Relaxed structures from a DFT study of a free-standing (111) film of 5 cation layers cut from polar orthorhombic (Pca21) ZrO2; polar axis c, with 3 HCl taken up on each face per 46 Å² cell

They can include metastable forms, forms that only their symmetry keeps from distorting, and reference structures, such as a clean host or a free molecule. Many lattices were held, and may come from another functional. Learned potentials proposed many of the starting structures, and made any amorphous part.

A film (6 Cl, 6 H, 40 O and 20 Zr atoms), relaxed in r2SCAN+rVV10:
72
Lattice="7.1749 0 0 3.5716 6.3778 0 0 0 31.6" pbc="T T F"
Cl 3.571 4.372 6.994
H 2.341 2.658 7.148
H 7.977 2.638 7.212
Cl 6.829 4.365 7.253
O 1.591 2.111 7.47
H 5.252 6.244 7.868
Cl 5.342 0.26 8.053
O 5.19 6.211 8.837
O 3.506 2.622 9.327
Zr 3.468 4.816 9.435
O 7.008 2.594 9.595
Zr 1.713 1.803 9.748
Zr 6.959 4.786 9.711
Zr 5.224 1.785 10.008
O 8.863 4.168 10.081
O 5.15 4.127 10.449
O 3.54 0.31 10.592
O 6.803 0.174 10.701
O 1.676 1.827 11.772
O 5.06 1.887 12
O 7.108 4.522 12.101
O 3.39 4.486 12.479
Zr 7.032 0.358 12.741
Zr 3.452 0.494 12.687
Zr 5.31 3.788 12.812
Zr 8.802 3.601 12.919
O 5.285 5.963 13.269
O 8.762 6.105 13.465
O 7.033 2.293 13.6
O 3.114 2.176 13.866
O 5.192 3.732 14.833
O 8.481 3.928 14.899
O 7.136 0.159 15.128
O 3.398 0.081 15.501
Zr 7.042 2.46 15.674
Zr 8.919 5.736 15.789
Zr 3.495 2.336 15.878
Zr 5.202 5.561 15.928
O 5.334 1.52 16.367
O 1.593 1.805 16.532
O 3.364 4.294 16.587
O 6.616 4.127 16.888
O 8.755 5.685 17.84
O 4.764 5.974 17.872
O 3.574 2.157 18.149
O 6.95 2.054 18.631
Zr 3.429 4.484 18.711
Zr 1.754 1.382 18.849
Zr 5.209 1.101 18.899
Zr 7.081 4.267 18.854
O 8.905 3.49 19.223
O 6.845 6.258 19.469
O 5.155 3.819 19.584
O 10.144 6.065 20.011
O 4.686 1.503 20.842
O 1.713 1.402 20.947
O 7.212 4.206 21.131
Zr 6.911 6.372 21.541
Zr 5.274 3.312 21.73
O 3.262 3.838 21.734
Zr 7.062 0.016 22.002
O 5.214 5.429 22.029
Zr 8.652 3.159 22.23
O 6.803 1.98 22.367
O 8.655 5.708 22.599
Cl 3.013 1.361 23.631
H 8.665 5.745 23.575
O 5.184 3.505 23.93
H 4.714 4.299 24.288
H 6.038 3.406 24.401
Cl 3.632 6.056 24.519
Cl 8.14 3.645 24.606

A film (6 Cl, 6 H, 40 O and 20 Zr atoms), relaxed in r2SCAN+rVV10:
72
Lattice="7.1749 0 0 3.5716 6.3778 0 0 0 31.3" pbc="T T F"
H 4.454 1.627 6.976
Cl 2.034 1.865 6.985
H 5.55 2.684 7.201
O 5.366 1.725 7.312
Cl 5.529 4.711 7.67
H 0.487 0.441 7.824
Cl 8.704 5.305 7.884
O 0.331 0.382 8.782
O 3.751 2.737 9.189
Zr 1.91 1.843 9.54
Zr 5.371 1.382 9.6
O 6.913 2.664 9.616
Zr 3.553 4.766 9.589
Zr 7.118 4.649 9.844
O 3.43 0.345 10.095
O 9.023 3.788 10.366
O 5.185 4.729 10.649
O 9.793 6.301 10.816
O 4.778 2.069 11.546
O 1.564 1.442 11.552
O 7.263 4.632 11.951
Zr 3.521 0.482 12.418
Zr 5.391 3.721 12.622
O 3.385 4.471 12.612
Zr 7.16 0.23 12.718
Zr 8.863 3.352 12.658
O 6.995 2.281 13.266
O 5.456 5.83 13.31
O 5.172 0.107 13.456
O 2.953 2.022 13.694
O 8.325 4.024 14.531
O 5.157 3.523 14.633
O 7.214 0.19 14.903
Zr 7.066 2.45 15.436
O 3.4 0.099 15.578
Zr 8.948 5.713 15.566
Zr 3.574 2.254 15.727
Zr 5.246 5.431 15.663
O 5.441 1.448 16.258
O 3.354 4.279 16.287
O 1.593 2.009 16.37
O 6.559 4.049 16.682
O 8.756 5.592 17.621
O 4.703 6.024 17.556
O 3.626 2.168 17.907
O 6.97 2.061 18.523
Zr 3.452 4.48 18.455
Zr 5.249 1.043 18.648
Zr 1.778 1.371 18.6
Zr 7.136 4.236 18.648
O 8.967 3.461 19.047
O 6.848 6.246 19.201
O 5.17 3.895 19.356
O 10.144 6.037 19.776
O 4.668 1.524 20.559
O 1.727 1.367 20.707
O 7.24 4.207 20.882
Zr 6.93 6.373 21.292
Zr 5.292 3.305 21.479
O 3.286 3.852 21.537
O 5.253 5.414 21.814
Zr 10.667 6.366 21.775
Zr 8.676 3.13 21.958
O 6.81 1.961 22.099
O 8.672 5.746 22.349
H 8.669 5.755 23.325
Cl 3.013 1.352 23.384
O 5.191 3.465 23.685
H 4.72 4.258 24.042
H 6.052 3.382 24.146
Cl 8.146 3.648 24.324
Cl 3.648 6.043 24.284

A film (6 Cl, 6 H, 40 O and 20 Zr atoms), relaxed in r2SCAN+rVV10:
72
Lattice="7.1749 0 0 3.5716 6.3778 0 0 0 31.3" pbc="T T F"
H 4.306 1.703 6.996
Cl 2.004 1.873 6.988
H 5.543 2.634 7.152
O 5.227 1.717 7.331
Cl 5.952 4.592 7.432
Cl 8.961 5.346 8.003
H 4.53 6.272 7.971
O 0.718 0.076 8.895
O 3.684 2.764 9.245
Zr 1.867 1.773 9.5
O 6.958 2.52 9.494
Zr 5.263 1.448 9.595
Zr 7.13 4.581 9.726
Zr 3.476 4.745 9.919
O 3.445 0.285 10.087
O 8.903 3.723 10.408
O 5.31 4.517 10.569
O 6.21 0.045 10.839
O 1.567 1.403 11.568
O 4.732 2.063 11.574
O 7.273 4.649 11.973
O 3.404 4.477 12.293
Zr 3.52 0.449 12.384
Zr 8.857 3.322 12.625
Zr 5.434 3.722 12.593
Zr 7.149 0.267 12.732
O 6.994 2.299 13.26
O 5.418 5.814 13.295
O 5.178 0.1 13.459
O 2.956 2.042 13.679
O 8.37 4.019 14.516
O 5.132 3.543 14.612
O 7.204 0.194 14.903
Zr 7.063 2.469 15.441
O 3.387 0.111 15.554
Zr 8.928 5.722 15.558
Zr 3.563 2.272 15.701
Zr 5.234 5.439 15.652
O 5.429 1.469 16.239
O 3.35 4.29 16.29
O 1.584 2.013 16.361
O 6.572 4.071 16.661
O 8.748 5.613 17.616
O 4.707 6.031 17.551
O 3.614 2.177 17.896
Zr 3.446 4.494 18.45
O 6.964 2.078 18.499
Zr 5.241 1.066 18.638
Zr 1.772 1.383 18.589
Zr 7.132 4.255 18.642
O 8.959 3.477 19.04
O 6.841 6.262 19.197
O 5.167 3.901 19.342
O 10.144 6.058 19.764
O 4.665 1.539 20.552
O 1.721 1.384 20.699
O 7.233 4.224 20.872
Zr 3.354 0.012 21.285
Zr 5.287 3.321 21.47
O 3.281 3.867 21.522
Zr 7.091 0.009 21.762
O 5.247 5.43 21.802
Zr 8.671 3.147 21.946
O 6.805 1.98 22.09
O 8.669 5.762 22.338
H 8.666 5.768 23.314
Cl 3.008 1.37 23.376
O 5.186 3.483 23.675
H 4.715 4.276 24.032
H 6.047 3.399 24.136
Cl 8.142 3.666 24.312
Cl 3.645 6.058 24.272

A film (6 Cl, 6 H, 40 O and 20 Zr atoms), relaxed in r2SCAN+rVV10:
72
Lattice="7.1749 0 0 3.5716 6.3778 0 0 0 31.3" pbc="T T F"
Cl 1.579 2.207 7.005
H 6.586 2.013 7.079
H 5.153 2.603 7.121
O 5.658 1.8 7.329
Cl 5.564 4.746 7.651
H 0.603 0.355 7.851
Cl 8.708 5.42 7.908
O 0.392 0.352 8.8
O 3.754 2.676 9.042
Zr 1.919 1.81 9.541
Zr 3.572 4.724 9.55
Zr 5.372 1.355 9.565
O 6.909 2.632 9.737
Zr 7.137 4.618 9.829
O 3.422 0.318 10.093
O 9.063 3.755 10.332
O 5.185 4.687 10.62
O 9.798 6.272 10.787
O 1.571 1.423 11.544
O 4.728 2.06 11.509
O 7.278 4.617 11.926
Zr 3.521 0.459 12.4
Zr 8.869 3.33 12.647
Zr 5.397 3.689 12.594
O 3.386 4.448 12.603
Zr 7.163 0.202 12.69
O 6.987 2.259 13.233
O 5.457 5.798 13.281
O 5.178 0.095 13.434
O 2.943 1.997 13.685
O 8.317 4.004 14.509
O 5.158 3.495 14.606
O 7.221 0.171 14.878
Zr 7.065 2.425 15.412
Zr 8.953 5.693 15.542
O 3.401 0.074 15.556
Zr 5.248 5.404 15.638
Zr 3.576 2.231 15.707
O 5.443 1.422 16.237
O 3.354 4.257 16.26
O 1.592 1.992 16.35
O 6.551 4.02 16.661
O 4.702 6.001 17.531
O 8.755 5.566 17.595
O 3.627 2.145 17.885
Zr 3.453 4.456 18.434
O 6.969 2.036 18.504
Zr 5.25 1.017 18.625
Zr 1.778 1.347 18.574
Zr 7.136 4.211 18.625
O 8.967 3.437 19.026
O 6.849 6.222 19.175
O 5.169 3.874 19.335
O 10.142 6.011 19.752
O 4.667 1.501 20.534
O 1.726 1.34 20.682
O 7.24 4.182 20.857
Zr 6.932 6.347 21.266
Zr 5.293 3.28 21.458
O 3.287 3.829 21.514
O 5.256 5.388 21.794
Zr 10.67 6.341 21.75
Zr 8.677 3.104 21.93
O 6.811 1.936 22.074
O 8.674 5.726 22.323
H 8.669 5.73 23.299
Cl 3.013 1.329 23.358
O 5.19 3.438 23.665
H 4.719 4.231 24.022
H 6.052 3.356 24.125
Cl 8.147 3.626 24.295
Cl 3.649 6.018 24.259

A film (6 Cl, 6 H, 40 O and 20 Zr atoms), relaxed in r2SCAN+rVV10:
72
Lattice="7.1749 0 0 3.5716 6.3778 0 0 0 31.4" pbc="T T F"
Cl 3.559 4.139 7.016
H 2.28 2.44 7.188
H 7.918 2.48 7.21
Cl 6.918 4.292 7.226
O 1.502 1.912 7.475
H 5.275 6.006 7.812
Cl 5.424 0.205 7.994
O 5.186 5.987 8.778
O 3.317 2.479 9.385
Zr 3.38 4.674 9.437
O 6.95 2.51 9.562
Zr 1.529 1.529 9.74
Zr 6.879 4.659 9.717
Zr 5.1 1.713 9.933
O 8.783 4.215 10.214
O 5.063 3.929 10.386
O 7 0.119 10.597
O 3.486 0.194 10.584
O 1.629 1.76 11.764
O 5.194 1.703 11.921
O 6.943 4.404 12.093
O 3.35 4.466 12.329
Zr 6.961 0.327 12.665
Zr 3.387 0.396 12.691
Zr 5.143 3.634 12.79
Zr 8.731 3.597 12.765
O 5.189 5.932 13.269
O 8.713 5.915 13.317
O 3.369 2.236 13.645
O 7.023 2.237 13.62
O 5.187 3.763 14.81
O 8.75 3.754 14.812
O 3.376 0.097 15.143
O 6.983 0.087 15.098
Zr 3.39 2.412 15.699
Zr 6.986 2.409 15.656
Zr 5.158 5.641 15.748
Zr 8.755 5.64 15.701
O 1.59 1.587 16.306
O 5.194 1.576 16.257
O 3.39 4.298 16.59
O 6.95 4.288 16.593
O 5.118 5.814 17.784
O 8.77 5.816 17.757
O 3.43 2.137 18.086
O 6.953 2.117 18.132
Zr 6.998 4.418 18.612
Zr 3.411 4.452 18.638
Zr 1.612 1.347 18.735
Zr 5.185 1.276 18.715
O 8.79 3.585 19.072
O 5.199 3.645 19.31
O 6.946 6.349 19.483
O 10.508 6.288 19.639
O 5.083 1.478 20.821
O 1.564 1.553 20.803
O 7.078 4.123 21.015
O 3.358 3.83 21.186
Zr 7.042 6.336 21.471
Zr 7.042 0.146 21.663
Zr 5.262 3.391 21.685
O 5.19 5.539 21.839
Zr 8.761 3.376 21.964
O 8.825 5.571 22.016
O 6.954 2.065 22.624
Cl 3.129 1.462 23.41
H 6.865 2.048 23.591
O 3.463 6.139 23.926
Cl 5.211 3.751 24.175
H 4.222 5.572 24.192
H 9.86 5.611 24.212
Cl 8.575 3.917 24.384
